Relaxed structures from a DFT study of interstitial H in amorphous In-Ga-Zn oxide (In:Ga:Zn = 2:1:1)

They can include metastable forms and reference structures, such as a clean host or a free molecule. Learned potentials proposed many of the starting structures, and made any amorphous part.

A periodic cell (Ga18HIn36O99Zn18, charge +1), relaxed in r2SCAN:
172
Lattice="12.996 0 0 0 12.996 0 0 0 12.996" pbc="T T T"
In 0.848 6.75 0.004
O 3.332 1.17 0.138
O 3.013 6.461 0.056
O 5.31 8.476 0.142
Zn 4.174 11.684 0.113
O 10.45 2.203 0.329
O 10.987 12.463 0.291
In 10.468 6.419 0.385
O 8.383 12.591 0.417
In 7.352 8.613 0.526
O 5.549 12.861 0.843
In 12.106 3.493 1.059
Zn 8.848 3.649 1.112
In 4.825 6.709 1.134
Ga 9.741 0.657 1.237
O 9.002 7.622 1.213
Zn 6.003 3.847 1.25
O 1.091 10.452 1.252
Zn 2.51 4.36 1.446
Ga 2.565 9.077 1.396
O 8.154 1.912 1.53
O 0.625 5.021 1.499
O 10.439 4.674 1.733
O 3.72 10.693 1.831
Zn 7.059 12.039 1.799
O 1.179 0.405 1.949
O 1.179 7.843 1.869
In 4.232 1.162 2.03
O 11.553 7.275 2.045
O 7.095 10.155 1.991
O 4.087 5.232 2.43
O 6.458 7.465 2.369
O 7.445 4.452 2.494
O 3.792 8.145 2.486
In 12.825 9.408 2.627
O 10.864 10.093 2.598
O 2.781 2.819 2.679
O 5.498 2.599 2.804
In 5.319 9.528 2.794
In 2.112 11.763 2.771
O 12.194 2.429 2.901
In 9.88 8.259 2.937
O 10.057 0.314 3.041
In 0.132 6.324 3.158
Ga 7.246 6.102 3.285
O 6.915 0.022 3.481
In 1.13 1.869 3.523
In 7.434 2.136 3.484
Ga 10.147 4.857 3.542
Zn 4.226 3.721 3.733
O 3.405 0.194 3.8
Zn 3.57 6.608 3.796
Zn 10.266 11.468 3.781
Ga 10.814 1.762 3.884
O 9.028 6.289 3.899
O 1.022 10.619 4.027
O 9.549 3.175 4.137
O 11.727 5.242 4.36
O 1.808 6.051 4.402
O 12.853 8.102 4.433
O 5.807 10.18 4.787
Ga 6.899 11.806 4.843
O 6.425 6.408 4.947
O 9.65 8.772 4.902
O 0.899 3.131 5.223
O 8.692 11.518 5.234
O 1.056 0.522 5.323
O 3.646 7.834 5.316
O 4.212 4.564 5.403
O 11.45 11.271 5.41
O 7.264 2.634 5.527
Ga 2.943 0.416 5.618
O 10.909 1.361 5.671
Zn 8.874 6.951 5.813
In 1.598 7.802 5.818
In 5.61 8.209 5.801
In 11.539 9.034 5.794
In 2.142 4.586 5.912
In 0.51 11.543 5.865
Ga 11.825 5.503 6.187
O 5.906 12.58 6.204
Zn 12.712 2.106 6.333
Zn 10.228 12.626 6.273
In 9.267 3.135 6.38
In 6.098 4.94 6.422
Zn 8.896 9.966 6.377
O 2.814 11.763 6.514
O 10.747 6.95 6.565
O 7.626 8.459 6.595
O 0.515 9.47 6.649
O 3.754 1.658 6.717
In 5.876 1.656 6.732
O 0.49 6.067 6.722
O 8.28 5.055 6.822
O 11.236 3.951 6.939
In 4.718 11.146 7.103
O 4.931 9.149 7.602
O 10.511 9.574 7.625
O 5.534 3.56 7.874
O 5.945 6.642 7.906
O 2.406 4.564 7.956
O 9.542 12.244 7.983
O 2.127 7.741 8.068
O 12.972 11.814 8.121
H 2.683 12.45 8.098
O 12.602 1.883 8.223
O 9.621 2.409 8.294
Zn 10.555 7.737 8.315
Ga 7.189 7.979 8.314
O 7.032 1.339 8.43
In 3.526 2.995 8.646
In 0.997 9.928 8.586
Zn 8.503 5.32 8.74
Ga 11.325 3.181 8.764
In 1.055 6.012 8.775
Ga 3.679 8.439 8.777
O 8.805 7.261 9.036
In 11.012 11.175 9.031
O 2.667 12.846 9
O 5.196 11.604 9.085
In 0.786 0.632 9.316
In 8.842 0.728 9.334
Zn 5.738 0.35 9.506
O 12.598 4.541 9.519
Zn 5.337 5.808 9.522
O 12.102 7.267 9.491
O 7.424 9.284 9.537
O 2.795 9.905 9.527
Zn 6.627 2.997 9.609
O 10 4.728 9.811
O 4.875 1.965 9.993
O 2.023 2.348 10.136
O 7.057 4.892 10.087
O 4.153 4.578 10.343
O 4.361 7.589 10.288
O 12.811 10.063 10.28
Zn 3.475 11.572 10.285
Ga 11.392 5.765 10.506
O 11.111 2.583 10.626
O 10.242 9.71 10.575
In 6.606 10.783 10.606
O 10.249 12.606 10.559
Ga 8.75 8.397 10.72
O 7.177 12.754 10.801
O 8.18 2.215 10.924
O 1.455 5.889 10.891
Ga 11.736 8.567 10.901
Ga 9.532 3.436 11.137
In 0.75 3.709 11.143
O 0.201 12.966 11.206
O 10.361 7.247 11.416
Ga 3.162 5.497 11.534
O 4.794 10.571 11.554
In 3.968 2.571 11.744
O 7.575 7.349 11.721
Ga 4.224 8.787 11.722
In 11.471 0.944 11.836
Ga 7.322 5.552 11.829
O 8.091 9.952 12.021
O 2.467 11.825 12.044
In 0.998 10.296 12.091
In 9.627 11.334 12.161
O 12.049 5.309 12.259
O 8.903 4.683 12.431
O 12.788 8.467 12.393
O 2.561 3.926 12.49
O 2.583 8.963 12.515
In 7.061 1.04 12.559
O 0.17 2.349 12.655
O 5.79 2.623 12.763
In 1.404 0.566 12.867
O 5.91 5.345 12.966

A periodic cell (Ga18HIn36O99Zn18, charge +1), relaxed in HSE06:
172
Lattice="12.996 0 0 0 12.996 0 0 0 12.996" pbc="T T T"
O 3.012 6.463 0.034
In 0.854 6.732 0.019
O 3.313 1.161 0.137
O 5.327 8.437 0.127
Zn 4.151 11.67 0.111
O 10.964 12.463 0.266
O 10.468 2.194 0.367
In 10.498 6.458 0.4
O 8.377 12.608 0.415
In 7.366 8.594 0.509
O 5.529 12.86 0.83
In 12.104 3.502 1.071
Zn 8.862 3.657 1.135
In 4.823 6.687 1.127
Ga 9.742 0.654 1.242
O 9.036 7.66 1.214
Zn 6.015 3.835 1.251
O 1.091 10.429 1.266
Ga 2.568 9.063 1.401
O 8.159 1.916 1.542
Zn 2.497 4.329 1.465
O 0.624 5.026 1.515
O 10.449 4.699 1.731
O 3.711 10.671 1.823
Zn 7.038 12.027 1.777
O 1.194 0.394 1.946
O 1.182 7.835 1.881
O 7.079 10.141 1.929
In 4.224 1.154 2.023
O 11.565 7.279 2.079
O 6.463 7.441 2.346
O 4.068 5.227 2.425
O 7.437 4.457 2.494
O 3.807 8.129 2.465
O 10.9 10.085 2.62
O 2.77 2.791 2.708
In 12.848 9.4 2.656
In 5.327 9.51 2.745
O 5.495 2.577 2.807
In 2.125 11.758 2.768
O 12.2 2.434 2.905
In 9.9 8.27 2.943
O 10.075 0.322 3.039
In 0.144 6.333 3.178
Ga 7.238 6.098 3.295
In 1.112 1.851 3.535
In 7.417 2.074 3.474
Ga 10.152 4.879 3.54
O 6.922 12.974 3.474
Zn 4.233 3.721 3.728
O 3.479 0.13 3.767
Zn 3.556 6.618 3.795
Zn 10.291 11.474 3.781
Ga 10.805 1.783 3.877
O 9.019 6.298 3.899
O 1.045 10.611 4.018
O 9.569 3.205 4.138
O 11.727 5.268 4.366
O 1.805 6.049 4.426
O 12.884 8.109 4.474
O 5.852 10.139 4.707
Ga 6.902 11.772 4.838
O 6.399 6.42 4.948
O 9.695 8.765 4.904
O 1.13 0.469 5.234
O 0.898 3.103 5.24
O 8.703 11.508 5.223
O 3.646 7.856 5.305
O 4.201 4.559 5.408
O 11.476 11.274 5.415
O 7.332 2.495 5.511
Ga 2.991 0.385 5.575
O 10.895 1.377 5.66
Zn 8.879 6.957 5.81
In 5.608 8.249 5.764
In 11.568 9.048 5.812
In 0.531 11.545 5.832
In 2.132 4.568 5.902
In 1.618 7.791 5.865
Ga 11.817 5.52 6.191
O 5.921 12.522 6.219
Zn 10.236 12.629 6.266
Zn 12.603 2.256 6.363
In 9.246 3.138 6.368
Zn 8.911 9.952 6.352
In 6.048 5.002 6.459
O 2.827 11.764 6.523
O 10.736 6.949 6.584
O 7.622 8.46 6.581
O 3.804 1.61 6.691
In 5.904 1.623 6.722
O 0.48 6.054 6.738
O 0.548 9.489 6.69
O 8.241 5.035 6.817
O 11.236 3.951 6.928
In 4.7 11.168 7.17
O 4.945 9.166 7.58
O 10.522 9.588 7.615
O 5.544 3.542 7.843
O 2.368 4.5 7.936
O 5.945 6.658 7.93
O 2.203 7.626 8.029
O 9.54 12.279 7.98
O 12.907 11.855 8.132
H 2.642 12.456 8.085
O 12.57 1.917 8.244
O 9.6 2.447 8.29
Zn 10.562 7.756 8.326
Ga 7.182 8.009 8.302
O 7.028 1.329 8.434
In 3.554 3.016 8.647
In 0.979 10.069 8.601
Zn 8.496 5.346 8.733
Ga 3.681 8.427 8.738
Ga 11.294 3.207 8.794
In 1.071 5.978 8.774
O 8.796 7.287 9.026
In 10.972 11.193 9.025
O 2.582 12.789 9.005
O 5.167 11.626 9.13
In 0.763 0.68 9.315
In 8.847 0.757 9.321
Zn 5.759 0.362 9.536
O 12.585 4.54 9.548
O 12.098 7.269 9.506
O 7.409 9.296 9.542
O 2.79 9.895 9.451
Zn 6.615 3.01 9.595
Zn 5.351 5.871 9.584
O 9.999 4.752 9.812
O 4.865 1.975 9.995
O 2.036 2.358 10.122
O 7.059 4.904 10.094
O 4.152 4.596 10.323
O 4.379 7.626 10.267
O 12.843 10.071 10.321
Zn 3.441 11.542 10.295
Ga 11.395 5.78 10.526
O 11.055 2.588 10.641
O 10.259 9.721 10.552
In 6.59 10.779 10.623
O 10.227 12.623 10.552
Ga 8.754 8.407 10.714
O 7.168 12.739 10.826
O 8.154 2.215 10.91
O 1.458 5.839 10.886
Ga 11.748 8.575 10.902
Ga 9.486 3.456 11.116
In 0.77 3.699 11.134
O 0.19 0.057 11.205
O 10.358 7.272 11.427
Ga 3.157 5.462 11.542
O 4.784 10.554 11.56
O 7.59 7.345 11.719
Ga 4.23 8.771 11.728
In 11.447 0.965 11.843
In 3.971 2.546 11.752
Ga 7.326 5.553 11.84
O 8.106 9.949 12.006
O 2.428 11.814 12.045
In 0.999 10.259 12.127
In 9.601 11.36 12.14
O 12.044 5.356 12.281
O 8.885 4.664 12.432
O 12.8 8.434 12.393
O 2.588 3.905 12.501
O 2.595 8.959 12.523
In 7.055 1.034 12.56
O 0.169 2.389 12.659
O 5.78 2.599 12.773
In 1.386 0.575 12.87
O 5.905 5.333 12.958

A periodic cell (Ga18HIn36O99Zn18, charge -1), relaxed in r2SCAN:
172
Lattice="12.996 0 0 0 12.996 0 0 0 12.996" pbc="T T T"
O 3.374 1.172 0.01
In 0.783 6.686 0.025
O 10.412 2.274 0.099
O 5.694 2.578 0.116
O 5.392 8.393 0.088
Zn 4.36 11.575 0.089
O 2.961 6.267 0.168
O 11.038 12.529 0.244
In 10.391 6.367 0.373
O 8.439 12.615 0.447
In 7.399 8.628 0.498
In 12.094 3.541 0.946
O 5.608 12.841 0.897
Ga 9.787 0.75 1.145
In 4.839 6.708 1.115
O 1.205 10.385 1.127
O 9.031 7.645 1.234
Zn 8.717 3.772 1.263
Zn 2.534 4.462 1.345
Ga 2.644 9.031 1.381
Zn 5.889 3.975 1.477
O 0.61 5.022 1.52
O 8.222 1.947 1.59
O 1.148 0.375 1.803
O 10.417 4.668 1.779
O 3.808 10.646 1.822
In 4.308 1.264 1.876
O 1.225 7.802 1.856
O 7.121 10.136 1.928
Zn 7.136 12.011 1.85
O 11.597 7.264 1.976
O 10.989 10.133 2.308
O 4.248 5.194 2.445
O 6.467 7.48 2.372
O 2.814 2.896 2.521
O 3.835 8.093 2.495
In 12.908 9.368 2.503
O 7.404 4.545 2.599
In 2.164 11.768 2.626
O 12.214 2.469 2.785
In 5.395 9.469 2.821
O 10.193 0.395 2.942
In 9.972 8.345 2.866
O 5.514 2.536 3.003
In 0.111 6.337 3.191
In 1.176 1.881 3.342
Ga 7.255 6.206 3.386
Zn 10.815 11.634 3.409
In 7.456 1.971 3.546
O 3.313 0.351 3.61
Ga 10.111 4.906 3.588
O 7.046 12.878 3.575
Zn 4.159 3.683 3.778
O 0.933 10.706 3.838
Ga 10.86 1.875 3.852
O 9.05 6.38 3.929
Zn 3.65 6.576 3.878
O 9.541 3.207 4.151
O 11.701 5.261 4.401
O 1.806 6.133 4.405
O 12.797 8.186 4.43
O 9.611 9.018 4.727
O 5.907 10.132 4.741
Ga 6.84 11.782 5.042
O 0.955 3.151 5.077
O 6.548 6.617 5.093
O 0.997 0.577 5.176
O 11.464 11.356 5.223
O 3.638 7.888 5.324
Ga 2.919 0.455 5.449
O 4.173 4.727 5.35
O 10.961 1.394 5.61
O 7.348 2.367 5.567
Zn 8.79 7.474 5.654
In 0.544 11.555 5.731
In 1.563 7.877 5.846
In 11.429 9.195 5.757
O 8.49 11.722 5.842
In 2.047 4.652 5.9
In 5.518 8.421 5.982
O 2.722 11.683 5.976
Zn 12.85 1.988 6.199
Ga 11.668 5.588 6.225
O 5.594 12.575 6.192
Zn 10.224 12.615 6.171
In 9.216 3.031 6.442
In 6.04 5.055 6.462
O 10.612 7.093 6.487
O 3.658 1.623 6.687
In 5.813 1.612 6.741
O 0.371 6.095 6.7
O 0.525 9.57 6.69
O 7.585 8.693 6.784
O 11.038 4.079 7.049
O 8.103 4.791 7.002
Zn 8.559 10.429 7.264
In 4.219 11.443 7.357
O 10.486 9.676 7.631
O 4.614 9.375 7.668
O 5.457 3.545 7.795
H 10.322 12.598 7.812
O 2.334 4.601 7.93
O 5.842 6.712 7.897
O 2.151 7.641 7.99
O 12.844 11.944 7.983
O 12.755 1.962 8.097
O 9.685 2.159 8.29
Zn 10.563 7.814 8.279
Ga 7.234 7.854 8.376
O 6.984 1.365 8.46
In 3.526 3.096 8.634
In 1.142 10.354 8.568
Ga 11.344 3.07 8.709
Zn 8.581 5.233 8.792
In 0.97 6.059 8.755
Ga 3.565 8.398 8.842
O 2.488 12.143 8.755
O 8.374 11.427 8.935
O 8.87 7.215 9.05
In 10.998 11.201 9.04
In 0.944 0.562 9.085
O 5.176 11.727 9.153
In 8.71 0.567 9.375
O 12.064 7.21 9.439
Zn 6.684 3.042 9.539
O 12.586 4.522 9.506
Zn 5.338 5.881 9.59
Zn 5.69 0.446 9.66
O 7.084 8.874 9.836
O 2.654 9.679 9.872
O 4.908 2.103 10.04
O 2.056 2.241 9.96
O 9.954 4.637 9.971
O 7.011 4.919 10.096
O 12.813 10.111 10.195
O 4.105 4.614 10.326
O 4.289 7.475 10.32
In 6.826 10.845 10.331
Zn 3.538 11.477 10.322
Ga 11.368 5.709 10.514
O 10.272 9.639 10.528
O 10.285 12.602 10.536
O 11.223 2.533 10.556
Ga 8.77 8.336 10.775
Ga 11.796 8.56 10.819
O 1.386 5.944 10.883
O 8.182 2.215 10.981
In 0.754 3.576 11.012
O 7.045 12.842 10.959
O 0.338 12.976 11.029
Ga 9.647 3.281 11.334
O 10.441 7.22 11.429
Ga 3.081 5.561 11.481
O 5.008 10.541 11.503
Ga 4.376 8.807 11.649
In 11.602 0.889 11.729
In 4.069 2.707 11.799
Ga 7.328 5.475 11.866
O 7.746 7.23 11.865
In 1.215 10.122 11.918
O 8.181 9.936 11.986
O 2.59 11.744 12.052
In 9.665 11.336 12.171
O 12 5.221 12.296
O 12.905 8.428 12.271
O 2.47 3.898 12.354
O 8.884 4.635 12.517
O 2.76 8.829 12.534
In 7.064 1.086 12.647
O 0.185 2.295 12.606
In 1.482 0.502 12.735
O 5.868 5.283 12.944

A periodic cell (Ga18HIn36O99Zn18, charge -1), relaxed in HSE06:
172
Lattice="12.996 0 0 0 12.996 0 0 0 12.996" pbc="T T T"
O 3.359 1.182 0.026
In 0.784 6.673 0.047
O 10.407 2.284 0.106
O 5.71 2.578 0.098
O 2.954 6.29 0.15
O 5.405 8.364 0.068
Zn 4.351 11.559 0.083
O 11.001 12.546 0.219
In 10.394 6.385 0.385
In 7.404 8.628 0.479
O 8.421 12.649 0.451
In 12.08 3.561 0.943
O 5.587 12.853 0.883
In 4.838 6.7 1.113
O 1.211 10.37 1.134
Ga 9.779 0.77 1.151
O 9.053 7.687 1.227
Zn 8.714 3.788 1.288
Zn 2.525 4.445 1.367
Ga 2.652 9.021 1.377
Zn 5.888 3.972 1.473
O 0.608 5.03 1.529
O 8.235 1.959 1.628
O 1.155 0.373 1.804
O 10.409 4.69 1.793
O 3.807 10.628 1.815
Zn 7.106 12.012 1.835
In 4.294 1.251 1.886
O 1.228 7.802 1.867
O 7.09 10.136 1.883
O 11.6 7.258 1.999
O 11.044 10.137 2.325
O 4.221 5.184 2.426
O 6.468 7.477 2.36
O 2.799 2.87 2.548
O 3.846 8.083 2.485
In 12.943 9.369 2.535
O 7.387 4.564 2.599
In 2.175 11.764 2.604
O 12.208 2.482 2.772
In 10 8.371 2.85
In 5.4 9.454 2.804
O 10.216 0.405 2.934
O 5.507 2.525 2.99
In 0.114 6.345 3.208
In 1.149 1.881 3.343
Ga 7.234 6.212 3.401
Zn 10.861 11.652 3.407
In 7.427 1.931 3.546
O 3.354 0.293 3.588
Ga 10.105 4.934 3.602
O 7.033 12.853 3.572
Ga 10.853 1.896 3.847
Zn 4.161 3.68 3.775
O 0.973 10.709 3.833
Zn 3.633 6.58 3.884
O 9.022 6.392 3.952
O 9.56 3.235 4.18
O 11.692 5.296 4.41
O 1.796 6.123 4.422
O 12.831 8.199 4.458
O 9.672 9.027 4.707
O 5.921 10.106 4.714
Ga 6.847 11.759 5.04
O 0.947 3.136 5.081
O 6.457 6.595 5.074
O 1.029 0.562 5.151
O 11.513 11.358 5.224
O 3.622 7.9 5.325
Ga 2.948 0.438 5.417
O 4.152 4.708 5.357
O 10.988 1.38 5.586
O 7.363 2.314 5.557
Zn 8.846 7.516 5.651
In 0.587 11.542 5.716
In 11.461 9.211 5.764
O 8.507 11.705 5.814
In 2.038 4.631 5.896
In 1.571 7.863 5.879
In 5.507 8.421 5.964
O 2.739 11.688 5.995
Zn 12.854 1.959 6.198
Ga 11.667 5.591 6.237
O 5.625 12.543 6.216
Zn 10.244 12.611 6.157
In 9.196 3.05 6.439
In 6.006 5.066 6.478
O 10.639 7.111 6.501
O 3.698 1.607 6.629
In 5.823 1.595 6.735
O 0.37 6.08 6.715
O 0.561 9.586 6.715
O 7.59 8.681 6.76
O 8.059 4.766 7.016
O 11.008 4.097 7.065
Zn 8.569 10.44 7.258
In 4.227 11.442 7.365
O 4.616 9.377 7.646
O 10.501 9.688 7.619
O 5.442 3.533 7.787
H 10.294 12.584 7.816
O 2.304 4.559 7.919
O 5.85 6.717 7.903
O 2.176 7.576 7.99
O 12.815 11.951 8.026
O 12.751 1.958 8.098
O 9.678 2.149 8.259
Zn 10.576 7.831 8.294
Ga 7.242 7.862 8.36
O 6.976 1.37 8.46
In 1.124 10.395 8.593
In 3.536 3.121 8.657
Ga 11.334 3.058 8.704
Zn 8.575 5.241 8.796
In 0.968 6.024 8.758
Ga 3.56 8.402 8.819
O 2.46 12.166 8.764
O 8.34 11.445 8.921
O 8.871 7.218 9.034
In 10.993 11.198 9.041
In 0.932 0.578 9.102
O 5.146 11.741 9.166
In 8.711 0.569 9.349
Zn 6.668 3.049 9.54
O 12.569 4.501 9.53
O 12.07 7.195 9.456
Zn 5.343 5.91 9.612
Zn 5.708 0.451 9.666
O 7.112 8.89 9.815
O 2.648 9.682 9.83
O 2.058 2.258 9.954
O 9.939 4.649 9.992
O 4.897 2.101 10.051
O 7.004 4.926 10.106
O 12.833 10.111 10.24
O 4.104 4.628 10.319
O 4.301 7.507 10.298
In 6.81 10.846 10.312
Zn 3.512 11.469 10.324
O 11.163 2.511 10.542
Ga 11.364 5.702 10.531
O 10.286 9.611 10.479
O 10.271 12.597 10.523
Ga 8.783 8.341 10.761
Ga 11.808 8.55 10.827
O 1.382 5.871 10.882
O 0.329 0.036 11.047
O 8.165 2.207 10.978
In 0.781 3.582 11.012
O 7.047 12.827 10.966
Ga 9.618 3.284 11.333
O 10.446 7.224 11.442
Ga 3.079 5.532 11.497
O 5.007 10.534 11.497
Ga 4.384 8.802 11.646
In 11.583 0.906 11.726
In 4.079 2.688 11.812
Ga 7.332 5.483 11.872
O 7.761 7.237 11.856
In 1.212 10.112 11.943
O 8.204 9.94 11.972
O 2.566 11.75 12.055
In 9.617 11.386 12.155
O 11.984 5.239 12.323
O 12.93 8.395 12.266
O 2.507 3.884 12.378
O 8.868 4.628 12.527
O 2.773 8.85 12.531
In 7.054 1.084 12.633
O 0.173 2.332 12.597
In 1.473 0.523 12.742
O 5.868 5.289 12.944

A periodic cell (Ga18In36O99Zn18), relaxed in r2SCAN:
171
Lattice="12.996 0 0 0 12.996 0 0 0 12.996" pbc="T T T"
O 3.351 1.101 0.043
In 0.813 6.654 0.031
O 10.398 2.288 0.121
O 5.64 2.554 0.138
O 5.369 8.405 0.111
Zn 4.334 11.579 0.071
O 2.98 6.226 0.174
In 10.43 6.363 0.396
O 11.02 12.541 0.352
In 7.383 8.629 0.478
O 8.413 12.645 0.478
O 5.605 12.823 0.89
In 12.09 3.541 0.962
In 4.845 6.694 1.124
O 1.207 10.347 1.112
Ga 9.749 0.79 1.189
O 9.054 7.682 1.166
Zn 8.691 3.81 1.28
Zn 2.532 4.449 1.367
Ga 2.651 9.005 1.376
Zn 5.869 3.96 1.493
O 0.605 5.014 1.532
O 8.21 1.975 1.612
O 1.091 0.332 1.825
O 10.408 4.675 1.8
O 3.807 10.631 1.809
In 4.313 1.248 1.891
O 1.245 7.76 1.867
O 7.147 10.121 1.941
Zn 7.115 11.997 1.865
O 11.585 7.272 2.029
O 10.997 10.115 2.216
O 6.482 7.473 2.365
O 2.81 2.879 2.523
O 4.249 5.184 2.462
O 3.842 8.08 2.501
In 12.894 9.296 2.457
O 7.382 4.524 2.638
In 2.161 11.739 2.607
O 12.223 2.475 2.796
In 9.919 8.38 2.841
In 5.402 9.457 2.809
O 10.197 0.414 2.984
O 5.498 2.523 3.028
In 0.104 6.312 3.218
Zn 10.983 11.669 3.226
In 1.18 1.854 3.342
Ga 7.222 6.191 3.406
O 3.276 0.341 3.611
In 7.442 1.986 3.561
Ga 10.09 4.925 3.606
O 7.039 12.878 3.582
Zn 4.14 3.674 3.794
O 0.883 10.687 3.777
Ga 10.865 1.926 3.862
O 9.025 6.403 3.917
Zn 3.629 6.57 3.885
O 9.533 3.221 4.179
O 11.685 5.24 4.422
O 1.796 6.107 4.424
O 12.813 8.178 4.454
O 9.61 9.039 4.714
O 5.896 10.128 4.735
Ga 6.791 11.784 5.037
O 0.953 3.112 5.083
O 6.515 6.603 5.104
O 11.458 11.361 5.14
O 0.973 0.546 5.194
O 3.614 7.886 5.326
O 4.152 4.706 5.37
Ga 2.901 0.44 5.457
O 10.939 1.366 5.611
O 7.361 2.293 5.59
Zn 8.791 7.488 5.633
In 11.424 9.191 5.745
In 0.542 11.518 5.657
Zn 10.085 12.638 5.734
In 2.026 4.628 5.913
In 1.547 7.861 5.866
O 2.705 11.657 5.949
O 8.449 11.742 5.869
In 5.495 8.416 5.978
Zn 12.863 1.95 6.216
Ga 11.642 5.563 6.245
O 5.572 12.56 6.212
In 9.192 2.995 6.477
In 6.004 5.048 6.481
O 10.593 7.082 6.476
O 3.641 1.591 6.704
O 0.344 6.07 6.716
O 0.504 9.611 6.697
In 5.797 1.599 6.758
O 7.585 8.693 6.755
O 8.056 4.727 7.033
O 10.994 4.062 7.081
Zn 8.595 10.387 7.233
In 4.179 11.421 7.352
O 10.491 9.66 7.628
O 4.594 9.371 7.661
O 5.41 3.526 7.803
O 2.295 4.562 7.943
O 5.847 6.713 7.906
O 2.134 7.603 7.983
O 12.768 1.974 8.102
O 12.591 11.955 8.136
O 9.751 2.009 8.255
Ga 7.25 7.84 8.347
Zn 10.566 7.784 8.272
O 6.98 1.39 8.487
In 3.48 3.062 8.648
In 1.024 10.392 8.595
Ga 11.334 3.041 8.727
O 2.384 12.131 8.727
Zn 8.557 5.205 8.806
In 0.955 6.031 8.769
Ga 3.522 8.412 8.831
O 8.649 11.518 8.852
O 8.866 7.175 9.038
In 0.853 0.545 9.141
O 5.155 11.719 9.147
In 10.88 11.121 9.178
O 12.046 7.173 9.448
In 8.697 0.626 9.484
Zn 6.604 3.073 9.524
O 12.571 4.492 9.523
Zn 5.669 0.441 9.636
Zn 5.318 5.9 9.608
O 7.224 8.988 9.723
O 2.592 9.684 9.842
O 2.031 2.204 10.007
O 9.937 4.573 9.961
O 4.874 2.078 10.053
O 6.988 4.913 10.107
O 4.1 4.602 10.322
O 4.317 7.521 10.288
O 12.785 10.047 10.261
Zn 3.493 11.455 10.296
In 6.828 10.86 10.365
Ga 11.342 5.66 10.517
O 11.209 2.491 10.573
O 10.259 9.567 10.59
O 10.259 12.592 10.648
Ga 8.775 8.313 10.756
O 1.38 5.916 10.9
Ga 11.79 8.487 10.857
O 7.053 12.838 10.929
O 8.175 2.209 11.039
In 0.72 3.548 11.04
O 0.297 12.93 11.084
Ga 9.65 3.27 11.382
O 10.414 7.15 11.428
Ga 3.068 5.495 11.498
O 4.996 10.531 11.488
Ga 4.367 8.798 11.655
In 11.585 0.874 11.796
In 4.01 2.631 11.811
O 7.661 7.264 11.797
Ga 7.33 5.482 11.868
In 1.2 10.08 11.922
O 8.15 9.978 11.992
O 2.574 11.713 12.035
O 11.989 5.171 12.302
O 12.873 8.371 12.326
In 9.656 11.329 12.299
O 2.45 3.858 12.375
O 8.883 4.653 12.527
O 2.744 8.782 12.525
O 0.171 2.267 12.639
In 7.038 1.087 12.656
In 1.453 0.456 12.764
O 5.9 5.276 12.977
